Relaxed structures: P-6m2 WC(10-10) on P42/nmc ZrO2(001)

8 cells of WC(10-10) on 5 of ZrO2(001), with [1-21-3] along [120]; the film is strained by +0.4% and −2.1% in the plane and +0.5% along its normal. The learned potential PET-MAD placed the film on the substrate, for up to three pairs of terminations. DFT then relaxed up to 6 Å on each side of the interface, with the rest of the substrate held and the rest of the film rigid, and the same atoms of each slab alone.

The strained slab of P-6m2 WC(10-10) alone (40 C and 40 W atoms), relaxed in r2SCAN+rVV10:
80
Lattice="3.5958 7.1917 0 -7.1917 3.5958 0 0 0 24" pbc="T T F"
C -2.665 2.531 6.646
C 0.032 3.43 6.646
C -6.261 4.329 6.646
C -3.564 5.228 6.646
C -0.867 6.127 6.646
C 1.829 7.026 6.646
C -4.463 7.925 6.646
C -1.766 8.824 6.646
W -0.868 1.632 7.269
W -4.463 3.43 7.269
W -1.766 4.329 7.269
W 0.93 5.228 7.269
W -5.362 6.127 7.269
W -2.665 7.026 7.269
W 0.031 7.925 7.269
W -3.564 9.723 7.269
C -2.216 1.182 8.977
C 0.481 2.081 8.977
C -5.812 2.98 8.977
C -3.115 3.879 8.977
C -0.418 4.778 8.977
C 2.279 5.677 8.977
C -4.014 6.576 8.977
C -1.317 7.475 8.977
W -0.418 0.283 9.821
W -4.014 2.081 9.821
W -1.317 2.98 9.821
W 1.38 3.879 9.821
W -4.913 4.778 9.821
W -2.216 5.677 9.821
W 0.481 6.576 9.821
W -3.115 8.374 9.821
C -2.667 2.531 11.505
C 0.03 3.43 11.505
C -6.262 4.329 11.505
C -3.565 5.228 11.505
C -0.869 6.127 11.505
C 1.828 7.026 11.505
C -4.464 7.925 11.505
C -1.768 8.824 11.505
W -0.866 1.631 12.355
W -4.462 3.429 12.355
W -1.765 4.328 12.355
W 0.932 5.227 12.355
W -5.361 6.126 12.355
W -2.664 7.025 12.355
W 0.033 7.924 12.355
W -3.563 9.722 12.355
C -2.215 1.179 14.031
C 0.482 2.079 14.031
C -5.811 2.978 14.031
C -3.114 3.876 14.031
C -0.417 4.775 14.031
C 2.28 5.674 14.031
C -4.013 6.573 14.031
C -1.316 7.472 14.031
W -0.416 0.282 14.894
W -4.012 2.08 14.894
W -1.315 2.979 14.894
W 1.382 3.878 14.894
W -4.911 4.777 14.894
W -2.214 5.676 14.894
W 0.483 6.574 14.894
W -3.113 8.372 14.894
C -2.664 2.525 16.597
C 0.033 3.424 16.597
C -6.26 4.323 16.597
C -3.563 5.222 16.597
C -0.866 6.121 16.597
C 1.831 7.02 16.597
C -4.462 7.919 16.597
C -1.765 8.818 16.597
W -0.866 1.627 17.346
W -4.462 3.425 17.346
W -1.765 4.324 17.346
W 0.932 5.223 17.346
W -5.36 6.122 17.346
W -2.663 7.021 17.346
W 0.033 7.92 17.346
W -3.562 9.718 17.346
